Relaxed structures from a DFT study of the reaction N-H* + RuCp2 → N-Ru(C5H5)* + CpH (first ligand exchange) on β-Si3N4(0001) with 6.0 NH2 and 6.0 NH per nm²

They can include metastable forms and reference structures, such as a clean host or a free molecule. Learned potentials proposed many of the starting structures, and made any amorphous part.

A slab (C5H49N69RuSi45), relaxed in r2SCAN+rVV10 with the first 60 atoms held:
169
Lattice="13.1581 0 0 -6.5791 11.3953 0 0 0 27.5" pbc="T T F"
H 10.907 0.976 6
H 6.859 1.361 6
H 1.971 1.461 6
H 4.328 4.775 6
H 0.28 5.159 6
H 8.55 5.26 6
H -2.251 8.573 6
H 6.859 8.958 6
H 1.971 9.058 6
H 4.546 1.866 6.36
H -0.657 2.727 6.36
H 9.269 3.005 6.359
H -2.033 5.664 6.36
H 5.922 6.525 6.36
H 2.689 6.803 6.359
H 4.546 9.463 6.36
H -0.657 10.323 6.36
H -3.89 10.602 6.359
N 8.772 0 7.197
Si 10.487 0.212 7.197
Si 7.731 1.379 7.197
Si 1.52 2.207 7.197
N -0.203 2.392 7.197
N 4.609 2.426 7.197
N 8.752 2.779 7.197
N 2.193 3.798 7.197
Si 3.908 4.011 7.197
Si 1.152 5.177 7.197
Si 8.099 6.006 7.197
N -1.97 6.225 7.197
N 6.376 6.191 7.197
N 2.173 6.577 7.197
N -4.386 7.597 7.197
Si -2.672 7.809 7.197
Si 7.731 8.975 7.197
Si 1.52 9.804 7.197
N -0.203 9.989 7.197
N 4.609 10.023 7.197
N -4.406 10.375 7.197
N 4.386 0 8.649
N 10.985 1.02 8.649
N 1.97 1.372 8.649
N 6.783 1.406 8.649
Si 5.059 1.591 8.649
Si -1.152 2.42 8.649
Si 9.251 3.586 8.649
N -2.193 3.799 8.649
N 4.406 4.818 8.649
N 0.203 5.205 8.649
N 8.549 5.171 8.649
Si -1.52 5.389 8.649
Si 5.427 6.218 8.649
Si 2.672 7.384 8.649
N 4.386 7.597 8.649
N -2.173 8.617 8.649
N 1.97 8.969 8.649
N 6.782 9.003 8.649
Si 5.059 9.188 8.649
Si -1.152 10.017 8.649
Si -3.908 11.183 8.649
N 8.769 0.003 10.102
Si 10.489 0.208 10.105
Si 7.739 1.394 10.095
Si 1.504 2.206 10.104
N -0.22 2.394 10.099
N 4.601 2.408 10.091
N 8.762 2.796 10.099
N 2.188 3.798 10.13
Si 3.907 3.995 10.098
Si 1.155 5.187 10.103
Si 8.089 6.008 10.101
N -1.96 6.213 10.096
N 6.363 6.184 10.094
N 2.179 6.586 10.093
N -4.381 7.598 10.129
Si -2.661 7.799 10.105
Si 7.742 8.986 10.1
Si 1.509 9.809 10.092
N -0.219 9.984 10.104
N 4.611 10.011 10.09
N -4.396 10.39 10.098
N 6.782 1.444 11.536
Si 5.415 6.191 11.55
N 1.968 8.969 11.539
Si 5.073 9.164 11.531
N 10.979 1.015 11.558
N 1.954 1.379 11.561
Si 5.067 1.59 11.555
Si -1.165 2.404 11.563
Si 9.251 3.608 11.56
N 4.404 4.793 11.555
N 0.215 5.224 11.56
N 8.534 5.182 11.557
Si -1.505 5.389 11.56
Si 2.666 7.391 11.554
N 4.387 7.576 11.637
N -2.168 8.598 11.566
N 6.795 8.997 11.551
Si -1.148 9.994 11.579
Si -3.906 11.201 11.56
N -2.189 3.802 11.656
N -2.182 11.388 11.668
N 4.559 2.453 12.941
N 6.416 6.205 12.938
N -2.023 6.255 12.942
N 4.547 10.035 12.882
N -4.415 10.328 12.938
N 8.758 0.041 13.006
Si 10.483 0.217 13.032
Si 7.715 1.388 12.988
Si 1.523 2.205 13.028
N -0.178 2.388 12.961
N 8.734 2.759 12.951
Si 3.885 4.02 13.017
Si 1.136 5.172 13.027
Si 8.113 6.004 13.022
N 2.163 6.544 12.954
Si -2.693 7.825 13.026
Si 7.719 8.966 13.014
Si 1.578 9.851 12.971
N -0.133 9.971 12.98
N 2.179 3.802 13.181
N 8.757 7.597 13.188
H 4.152 1.818 13.627
H -2.426 5.618 13.628
H 2.921 6.467 13.632
H 6.042 6.844 13.634
H -3.667 10.285 13.629
H -0.444 10.699 13.628
H 9.458 2.716 13.665
H -0.522 3.046 13.658
H 4.715 9.549 13.75
N 6.735 1.246 14.404
N 2.107 1.386 14.435
N 4.324 4.929 14.428
N 0.132 5.091 14.434
N 8.668 5.189 14.442
H 2.98 8.602 14.421
N -2.27 8.733 14.433
N 6.728 8.956 14.448
N 2.211 9.254 14.526
H 1.777 0.443 14.583
N 10.73 0.738 14.626
H 6.083 1.99 14.608
H 8.346 4.247 14.605
H 5.312 5.082 14.574
H -0.518 5.85 14.578
H -1.299 8.973 14.566
H 6.333 9.845 14.734
H 11.523 1.278 14.942
H 1.511 8.748 15.061
H 7.266 0.965 15.223
H 7.2 8.539 15.24
H 2.032 1.931 15.284
H 3.883 4.592 15.273
H 0.634 4.873 15.284
H 8.644 5.744 15.286
H -2.709 8.432 15.291
Ru 2.958 11.098 15.915
H 8.204 1.766 17.36
H 0.444 10.731 17.377
C 8.713 0.819 17.481
C 1.501 10.919 17.497
C 10.121 0.648 17.689
H 2.377 8.87 17.711
C 2.518 9.941 17.675
H 10.858 1.435 17.764
C 3.783 10.625 17.763
H 4.743 10.15 17.903

A slab (C5H49N69RuSi45), relaxed in r2SCAN+rVV10 with the first 60 atoms held:
169
Lattice="13.1581 0 0 -6.5791 11.3953 0 0 0 27.5" pbc="T T F"
H 10.907 0.976 6
H 6.859 1.361 6
H 1.971 1.461 6
H 4.328 4.775 6
H 0.28 5.159 6
H 8.55 5.26 6
H -2.251 8.573 6
H 6.859 8.958 6
H 1.971 9.058 6
H 4.546 1.866 6.36
H -0.657 2.727 6.36
H 9.269 3.005 6.359
H -2.033 5.664 6.36
H 5.922 6.525 6.36
H 2.689 6.803 6.359
H 4.546 9.463 6.36
H -0.657 10.323 6.36
H -3.89 10.602 6.359
N 8.772 0 7.197
Si 10.487 0.212 7.197
Si 7.731 1.379 7.197
Si 1.52 2.207 7.197
N -0.203 2.392 7.197
N 4.609 2.426 7.197
N 8.752 2.779 7.197
N 2.193 3.798 7.197
Si 3.908 4.011 7.197
Si 1.152 5.177 7.197
Si 8.099 6.006 7.197
N -1.97 6.225 7.197
N 6.376 6.191 7.197
N 2.173 6.577 7.197
N -4.386 7.597 7.197
Si -2.672 7.809 7.197
Si 7.731 8.975 7.197
Si 1.52 9.804 7.197
N -0.203 9.989 7.197
N 4.609 10.023 7.197
N -4.406 10.375 7.197
N 4.386 0 8.649
N 10.985 1.02 8.649
N 1.97 1.372 8.649
N 6.783 1.406 8.649
Si 5.059 1.591 8.649
Si -1.152 2.42 8.649
Si 9.251 3.586 8.649
N -2.193 3.799 8.649
N 4.406 4.818 8.649
N 0.203 5.205 8.649
N 8.549 5.171 8.649
Si -1.52 5.389 8.649
Si 5.427 6.218 8.649
Si 2.672 7.384 8.649
N 4.386 7.597 8.649
N -2.173 8.617 8.649
N 1.97 8.969 8.649
N 6.782 9.003 8.649
Si 5.059 9.188 8.649
Si -1.152 10.017 8.649
Si -3.908 11.183 8.649
N 8.77 0.003 10.122
Si 10.492 0.206 10.105
Si 7.74 1.394 10.101
Si 1.505 2.205 10.103
N -0.217 2.397 10.093
N 4.615 2.406 10.095
N 8.754 2.801 10.098
N 2.193 3.795 10.133
Si 3.914 3.995 10.103
Si 1.159 5.185 10.103
Si 8.084 6.007 10.105
N -1.959 6.214 10.095
N 6.357 6.194 10.101
N 2.189 6.584 10.094
N -4.382 7.596 10.133
Si -2.661 7.798 10.104
Si 7.74 8.983 10.089
Si 1.509 9.81 10.088
N -0.219 9.98 10.099
N 4.613 10.013 10.089
N -4.395 10.385 10.095
N 10.971 1.028 11.548
N 1.973 8.972 11.525
N 6.784 8.994 11.525
N 1.956 1.367 11.556
N 6.796 1.415 11.554
Si 5.078 1.572 11.553
Si -1.169 2.413 11.552
Si 9.245 3.608 11.563
N 4.41 4.798 11.558
N 0.215 5.223 11.559
N 8.526 5.184 11.566
Si -1.505 5.391 11.56
Si 5.413 6.205 11.564
Si 2.67 7.393 11.555
N -2.171 8.595 11.568
Si 5.06 9.219 11.575
Si -1.143 9.988 11.574
Si -3.907 11.191 11.559
N -2.194 3.808 11.65
N 4.387 7.603 11.698
N -2.184 11.375 11.665
N -0.155 2.424 12.93
N 4.56 2.433 12.926
N -2.032 6.253 12.943
N 2.176 6.517 12.938
N 4.578 10.067 12.941
N -4.423 10.311 12.942
Si 10.51 0.217 13.028
Si 7.728 1.375 13.017
Si 1.538 2.206 13.017
N 8.744 2.747 12.95
Si 3.903 4.005 13.017
Si 1.146 5.155 13.021
Si 8.103 5.998 13.039
N 6.412 6.209 12.952
Si -2.697 7.823 13.029
Si 7.705 8.948 12.962
Si 1.604 9.838 12.965
N -0.11 9.983 12.955
N 8.788 0.026 13.161
N 2.195 3.794 13.178
N 8.745 7.6 13.208
H 4.155 1.806 13.619
H 9.513 2.664 13.617
H -0.495 3.095 13.617
H -2.438 5.613 13.625
H 2.928 6.492 13.632
H -3.654 10.228 13.609
H -0.431 10.69 13.62
H 5.963 6.744 13.699
N 10.912 1.159 14.428
N 6.726 1.272 14.422
N 2.104 1.38 14.424
N 4.357 4.847 14.446
N 0.146 5.091 14.428
N 8.668 5.184 14.448
H 1.828 8.021 14.41
N -2.263 8.742 14.425
N 2.237 8.952 14.356
N 6.609 9.076 14.373
H 11.891 1.379 14.546
Ru 4.413 8.758 14.518
H -1.286 8.966 14.549
H 6.48 10.074 14.538
H 1.838 0.417 14.557
H 6.056 2.012 14.575
H 8.398 4.221 14.586
H 5.334 5.008 14.634
H -0.521 5.838 14.56
H 7.09 8.709 15.19
H 2.017 9.437 15.224
H 10.548 0.73 15.271
H 7.232 1.053 15.271
H 2.049 1.907 15.284
H 3.869 4.544 15.276
H 0.638 4.882 15.285
H 8.639 5.715 15.306
H -2.685 8.433 15.29
C 4.994 8.195 16.426
H 3.659 6.433 16.457
C 3.762 7.506 16.499
H 5.977 7.742 16.501
C 4.636 9.603 16.525
H 5.359 10.405 16.645
C 2.78 8.403 17.105
C 3.301 9.661 17.13
H 1.78 8.117 17.405
H 2.807 10.56 17.476

A slab (C5H49N69RuSi45, net moment 2 μB), relaxed in r2SCAN+rVV10 with the first 60 atoms held:
169
Lattice="13.1581 0 0 -6.5791 11.3953 0 0 0 27.5" pbc="T T F"
H 10.907 0.976 6
H 6.859 1.361 6
H 1.971 1.461 6
H 4.328 4.775 6
H 0.28 5.159 6
H 8.55 5.26 6
H -2.251 8.573 6
H 6.859 8.958 6
H 1.971 9.058 6
H 4.546 1.866 6.36
H -0.657 2.727 6.36
H 9.269 3.005 6.359
H -2.033 5.664 6.36
H 5.922 6.525 6.36
H 2.689 6.803 6.359
H 4.546 9.463 6.36
H -0.657 10.323 6.36
H -3.89 10.602 6.359
N 8.772 0 7.197
Si 10.487 0.212 7.197
Si 7.731 1.379 7.197
Si 1.52 2.207 7.197
N -0.203 2.392 7.197
N 4.609 2.426 7.197
N 8.752 2.779 7.197
N 2.193 3.798 7.197
Si 3.908 4.011 7.197
Si 1.152 5.177 7.197
Si 8.099 6.006 7.197
N -1.97 6.225 7.197
N 6.376 6.191 7.197
N 2.173 6.577 7.197
N -4.386 7.597 7.197
Si -2.672 7.809 7.197
Si 7.731 8.975 7.197
Si 1.52 9.804 7.197
N -0.203 9.989 7.197
N 4.609 10.023 7.197
N -4.406 10.375 7.197
N 4.386 0 8.649
N 10.985 1.02 8.649
N 1.97 1.372 8.649
N 6.783 1.406 8.649
Si 5.059 1.591 8.649
Si -1.152 2.42 8.649
Si 9.251 3.586 8.649
N -2.193 3.799 8.649
N 4.406 4.818 8.649
N 0.203 5.205 8.649
N 8.549 5.171 8.649
Si -1.52 5.389 8.649
Si 5.427 6.218 8.649
Si 2.672 7.384 8.649
N 4.386 7.597 8.649
N -2.173 8.617 8.649
N 1.97 8.969 8.649
N 6.782 9.003 8.649
Si 5.059 9.188 8.649
Si -1.152 10.017 8.649
Si -3.908 11.183 8.649
N 8.77 0.003 10.125
Si 10.492 0.208 10.103
Si 7.738 1.394 10.103
Si 1.506 2.206 10.103
N -0.217 2.399 10.093
N 4.612 2.404 10.097
N 8.753 2.802 10.099
N 2.192 3.796 10.132
Si 3.913 3.994 10.102
Si 1.157 5.187 10.103
Si 8.087 6.007 10.104
N -1.96 6.216 10.095
N 6.363 6.188 10.094
N 2.18 6.587 10.091
N -4.384 7.598 10.135
Si -2.663 7.8 10.105
Si 7.738 8.985 10.095
Si 1.509 9.809 10.094
N -0.219 9.98 10.102
N 4.613 10.016 10.081
N -4.397 10.388 10.1
N 10.971 1.035 11.543
Si 5.411 6.203 11.548
Si 2.673 7.394 11.547
N 1.974 8.973 11.537
N 6.781 9 11.539
N 1.956 1.372 11.559
N 6.793 1.415 11.555
Si 5.075 1.575 11.558
Si -1.167 2.419 11.551
Si 9.244 3.609 11.563
N 4.41 4.795 11.554
N 0.215 5.231 11.56
N 8.525 5.185 11.567
Si -1.506 5.396 11.561
N 4.388 7.594 11.633
N -2.174 8.599 11.57
Si 5.054 9.202 11.552
Si -1.143 9.99 11.58
Si -3.912 11.193 11.567
N -2.195 3.812 11.651
N -2.187 11.376 11.676
N -0.154 2.43 12.929
N 4.565 2.444 12.933
N 8.742 2.746 12.949
N 6.41 6.221 12.937
N -2.035 6.257 12.943
N 2.187 6.525 12.94
N 4.55 10.064 12.901
Si 10.499 0.225 13.015
Si 7.724 1.375 13.02
Si 1.538 2.215 13.019
Si 3.902 4.013 13.019
Si 1.147 5.166 13.022
Si 8.099 6.002 13.036
Si -2.7 7.827 13.031
Si 7.697 8.951 12.983
Si 1.603 9.831 12.986
N -0.111 9.977 12.964
N -4.439 10.32 12.955
N 8.783 0.026 13.162
N 2.195 3.804 13.177
N 8.743 7.603 13.209
H 4.161 1.817 13.628
H 9.507 2.672 13.623
H -0.496 3.1 13.618
H -2.431 5.616 13.629
H 2.959 6.464 13.606
H -3.668 10.238 13.621
H -0.435 10.681 13.631
H 5.944 6.723 13.692
N 10.921 1.144 14.422
N 6.726 1.273 14.427
N 2.109 1.396 14.428
N 4.354 4.883 14.431
N 0.145 5.102 14.427
N 8.649 5.186 14.448
H 1.923 8.013 14.433
N -2.27 8.744 14.43
N 2.258 8.974 14.397
N 6.637 9.052 14.446
H 11.901 1.365 14.533
Ru 4.443 8.9 14.533
H 1.847 0.434 14.572
H 6.056 2.011 14.587
H 8.382 4.223 14.59
H 5.331 5.007 14.646
H -0.511 5.858 14.564
H -1.292 8.962 14.56
H 6.656 10.024 14.756
H 7.059 8.515 15.201
H 10.561 0.716 15.267
H 7.23 1.044 15.273
H 2.079 1.93 15.284
H 3.813 4.707 15.263
H 0.638 4.892 15.284
H 8.649 5.715 15.307
H -2.697 8.436 15.292
H 2.001 9.418 15.277
H 5.296 6.863 16.296
C 4.507 7.588 16.453
H 2.713 6.279 16.703
C 3.173 7.251 16.826
C 4.692 8.974 16.794
H 5.647 9.466 16.94
C 3.47 9.447 17.35
C 2.552 8.382 17.367
H 1.526 8.437 17.706
H 3.294 10.451 17.711

A slab (C5H49N69RuSi45), relaxed in r2SCAN+rVV10 with the first 60 atoms held:
169
Lattice="13.1581 0 0 -6.5791 11.3953 0 0 0 27.5" pbc="T T F"
H 10.907 0.976 6
H 6.859 1.361 6
H 1.971 1.461 6
H 4.328 4.775 6
H 0.28 5.159 6
H 8.55 5.26 6
H -2.251 8.573 6
H 6.859 8.958 6
H 1.971 9.058 6
H 4.546 1.866 6.36
H -0.657 2.727 6.36
H 9.269 3.005 6.359
H -2.033 5.664 6.36
H 5.922 6.525 6.36
H 2.689 6.803 6.359
H 4.546 9.463 6.36
H -0.657 10.323 6.36
H -3.89 10.602 6.359
N 8.772 0 7.197
Si 10.487 0.212 7.197
Si 7.731 1.379 7.197
Si 1.52 2.207 7.197
N -0.203 2.392 7.197
N 4.609 2.426 7.197
N 8.752 2.779 7.197
N 2.193 3.798 7.197
Si 3.908 4.011 7.197
Si 1.152 5.177 7.197
Si 8.099 6.006 7.197
N -1.97 6.225 7.197
N 6.376 6.191 7.197
N 2.173 6.577 7.197
N -4.386 7.597 7.197
Si -2.672 7.809 7.197
Si 7.731 8.975 7.197
Si 1.52 9.804 7.197
N -0.203 9.989 7.197
N 4.609 10.023 7.197
N -4.406 10.375 7.197
N 4.386 0 8.649
N 10.985 1.02 8.649
N 1.97 1.372 8.649
N 6.783 1.406 8.649
Si 5.059 1.591 8.649
Si -1.152 2.42 8.649
Si 9.251 3.586 8.649
N -2.193 3.799 8.649
N 4.406 4.818 8.649
N 0.203 5.205 8.649
N 8.549 5.171 8.649
Si -1.52 5.389 8.649
Si 5.427 6.218 8.649
Si 2.672 7.384 8.649
N 4.386 7.597 8.649
N -2.173 8.617 8.649
N 1.97 8.969 8.649
N 6.782 9.003 8.649
Si 5.059 9.188 8.649
Si -1.152 10.017 8.649
Si -3.908 11.183 8.649
N 8.769 0.003 10.102
Si 10.488 0.208 10.104
Si 7.739 1.394 10.095
Si 1.504 2.206 10.104
N -0.219 2.394 10.099
N 4.601 2.408 10.091
N 8.762 2.796 10.098
N 2.188 3.798 10.13
Si 3.907 3.996 10.098
Si 1.155 5.187 10.103
Si 8.089 6.008 10.101
N -1.96 6.213 10.096
N 6.363 6.184 10.094
N 2.179 6.586 10.093
N -4.381 7.598 10.129
Si -2.661 7.799 10.105
Si 7.742 8.986 10.1
Si 1.509 9.809 10.093
N -0.219 9.984 10.104
N 4.611 10.011 10.091
N -4.396 10.39 10.098
N 6.782 1.443 11.535
N 1.968 8.969 11.54
Si 5.073 9.164 11.532
N 10.979 1.015 11.556
N 1.953 1.378 11.561
Si 5.067 1.589 11.555
Si -1.165 2.404 11.563
Si 9.252 3.608 11.56
N 4.404 4.793 11.555
N 0.215 5.224 11.56
N 8.534 5.181 11.558
Si -1.504 5.389 11.56
Si 5.415 6.191 11.551
Si 2.666 7.391 11.554
N 4.387 7.577 11.638
N -2.168 8.598 11.566
N 6.795 8.997 11.551
Si -1.148 9.994 11.579
Si -3.907 11.2 11.56
N -2.189 3.802 11.656
N -2.183 11.387 11.668
N 4.559 2.453 12.941
N 8.736 2.757 12.95
N 6.417 6.204 12.938
N -2.023 6.255 12.942
N 4.549 10.038 12.883
N -4.415 10.327 12.938
N 8.758 0.041 13.009
Si 10.482 0.219 13.03
Si 7.714 1.387 12.988
Si 1.522 2.205 13.028
N -0.178 2.389 12.96
Si 3.885 4.019 13.017
Si 1.136 5.171 13.027
Si 8.113 6.003 13.024
N 2.163 6.543 12.954
Si -2.693 7.824 13.027
Si 7.72 8.965 13.015
Si 1.577 9.849 12.974
N -0.134 9.971 12.98
N 2.178 3.801 13.181
N 8.758 7.596 13.189
H 4.151 1.818 13.627
H -2.425 5.617 13.628
H 2.92 6.467 13.632
H 6.043 6.844 13.635
H -3.667 10.284 13.629
H -0.445 10.699 13.629
H 9.461 2.712 13.663
H -0.522 3.048 13.657
H 4.709 9.55 13.751
N 6.735 1.247 14.403
N 2.106 1.386 14.436
N 4.324 4.928 14.428
N 0.132 5.091 14.433
N 8.668 5.184 14.441
H 2.984 8.601 14.415
N -2.27 8.732 14.433
N 6.728 8.954 14.449
N 2.212 9.249 14.524
H 1.778 0.442 14.582
N 10.732 0.75 14.622
H 6.081 1.989 14.602
H 8.349 4.239 14.598
H 5.312 5.081 14.574
H -0.517 5.851 14.577
H -1.3 8.975 14.568
H 6.33 9.842 14.734
H 11.537 1.277 14.93
H 1.516 8.738 15.06
H 7.273 0.982 15.224
H 7.201 8.538 15.241
H 2.03 1.93 15.284
H 3.883 4.591 15.273
H 0.634 4.873 15.283
H 8.65 5.73 15.29
H -2.712 8.434 15.291
Ru 2.983 11.108 15.919
H 7.763 1.358 17.431
C 8.514 0.586 17.519
H 0.703 10.108 17.5
C 1.675 10.572 17.578
C 9.93 0.81 17.663
H 10.424 1.769 17.713
H 3.081 8.837 17.717
C 2.928 9.906 17.682
C 3.967 10.909 17.732
H 5.024 10.71 17.829

A slab (C5H49N69RuSi45), relaxed in r2SCAN+rVV10 with the first 60 atoms held:
169
Lattice="13.1581 0 0 -6.5791 11.3953 0 0 0 27.5" pbc="T T F"
H 10.907 0.976 6
H 6.859 1.361 6
H 1.971 1.461 6
H 4.328 4.775 6
H 0.28 5.159 6
H 8.55 5.26 6
H -2.251 8.573 6
H 6.859 8.958 6
H 1.971 9.058 6
H 4.546 1.866 6.36
H -0.657 2.727 6.36
H 9.268 3.005 6.359
H -2.033 5.664 6.36
H 5.922 6.525 6.36
H 2.69 6.803 6.359
H 4.546 9.463 6.36
H -0.657 10.323 6.36
H -3.89 10.602 6.359
N 8.772 0 7.197
Si 10.487 0.212 7.197
Si 7.731 1.378 7.197
Si 1.52 2.207 7.197
N -0.203 2.392 7.197
N 4.609 2.426 7.197
N 8.752 2.779 7.197
N 2.193 3.798 7.197
Si 3.908 4.011 7.197
Si 1.152 5.177 7.197
Si 8.099 6.006 7.197
N -1.97 6.225 7.197
N 6.376 6.19 7.197
N 2.173 6.577 7.197
N -4.386 7.597 7.197
Si -2.672 7.809 7.197
Si 7.731 8.975 7.197
Si 1.52 9.804 7.197
N -0.203 9.989 7.197
N 4.609 10.023 7.197
N -4.406 10.375 7.197
N 4.386 0 8.649
N 10.985 1.02 8.649
N 1.97 1.372 8.649
N 6.782 1.406 8.649
Si 5.059 1.591 8.649
Si -1.152 2.42 8.649
Si 9.251 3.586 8.649
N -2.193 3.798 8.649
N 4.406 4.818 8.649
N 0.203 5.205 8.649
N 8.549 5.171 8.649
Si -1.52 5.39 8.649
Si 5.427 6.218 8.649
Si 2.672 7.384 8.649
N 4.386 7.597 8.649
N -2.173 8.617 8.649
N 1.97 8.969 8.649
N 6.782 9.003 8.649
Si 5.059 9.188 8.649
Si -1.152 10.017 8.649
Si -3.908 11.183 8.649
Si 10.494 0.2 10.104
Si 7.737 1.393 10.108
Si 1.505 2.208 10.102
N -0.221 2.387 10.094
N 4.628 2.415 10.097
N 8.758 2.793 10.095
N 2.194 3.798 10.131
Si 3.916 3.999 10.103
Si 1.16 5.19 10.103
Si 8.085 6.004 10.104
N -1.963 6.211 10.094
N 6.36 6.192 10.094
N 2.182 6.591 10.095
N 8.771 7.595 10.132
Si -2.667 7.796 10.101
Si 7.738 8.987 10.103
Si 1.504 9.806 10.099
N -0.219 9.99 10.09
N 4.619 10.012 10.095
N -4.399 10.39 10.095
N 8.772 0.001 10.154
N 1.959 8.979 11.545
Si -1.17 10.007 11.546
N 4.384 0.003 11.645
N 10.979 1.003 11.56
N 1.954 1.379 11.554
N 6.806 1.407 11.571
Si 5.081 1.586 11.56
Si -1.166 2.411 11.554
Si 9.245 3.598 11.559
N -2.195 3.8 11.647
N 4.411 4.808 11.554
N 0.217 5.224 11.556
N 8.528 5.171 11.56
Si -1.504 5.387 11.556
Si 5.418 6.211 11.556
Si 2.671 7.403 11.555
N -2.172 8.601 11.553
N 6.797 9.019 11.559
Si 5.078 9.188 11.556
Si -3.913 11.201 11.556
N 4.389 7.602 11.651
N -0.144 2.446 12.919
N 4.55 2.461 12.926
N 8.767 2.702 12.936
N 6.424 6.223 12.937
N -2.017 6.253 12.936
N 2.173 6.534 12.937
N -0.158 10.02 12.914
N 4.56 10.057 12.935
N -4.404 10.325 12.939
Si 10.496 0.241 13.042
Si 1.546 2.221 13.014
Si 3.897 4.036 13.018
Si 1.144 5.173 13.021
Si 8.118 6.009 13.022
Si -2.678 7.827 13.021
Si 7.725 8.962 13.023
Si 1.522 9.762 13.025
Si 7.709 1.367 13.058
N 2.195 3.811 13.185
N -4.384 7.599 13.189
N 2.195 11.374 13.354
H 4.154 1.829 13.62
H 9.527 2.667 13.617
H -0.486 3.121 13.601
H -2.425 5.621 13.623
H 2.916 6.508 13.634
H 6.08 6.894 13.622
H 4.193 9.426 13.644
H -3.647 10.285 13.621
H -0.51 10.657 13.627
N 10.984 1.2 14.383
N 6.671 1.344 14.419
N 2.093 1.385 14.424
N 4.345 4.929 14.428
N 0.144 5.101 14.429
N 8.676 5.168 14.425
N -2.231 8.727 14.428
N 6.724 8.896 14.432
H 11.971 1.397 14.465
H 6.016 2.099 14.55
N 2.003 9.03 14.485
H 1.782 0.433 14.553
H 8.367 4.215 14.555
H 5.326 5.127 14.567
H -0.514 5.854 14.569
H -1.25 8.911 14.585
H 6.073 9.651 14.59
H 1.798 8.065 14.701
H 10.574 0.886 15.254
H 7.099 1.017 15.276
H 2.026 1.917 15.28
H 3.906 4.613 15.281
H 0.641 4.883 15.281
H 8.624 5.696 15.284
H -2.686 8.424 15.277
H 7.214 8.65 15.28
Ru 2.229 10.518 15.702
H 9.119 1.768 17.056
C 9.017 0.709 17.241
H 4.555 11.383 17.242
C 3.5 11.16 17.315
H 6.799 0.425 17.359
C 1.211 11.39 17.37
C 2.935 9.853 17.559
C 1.516 9.997 17.599
H 3.492 8.938 17.694
H 0.795 9.212 17.774
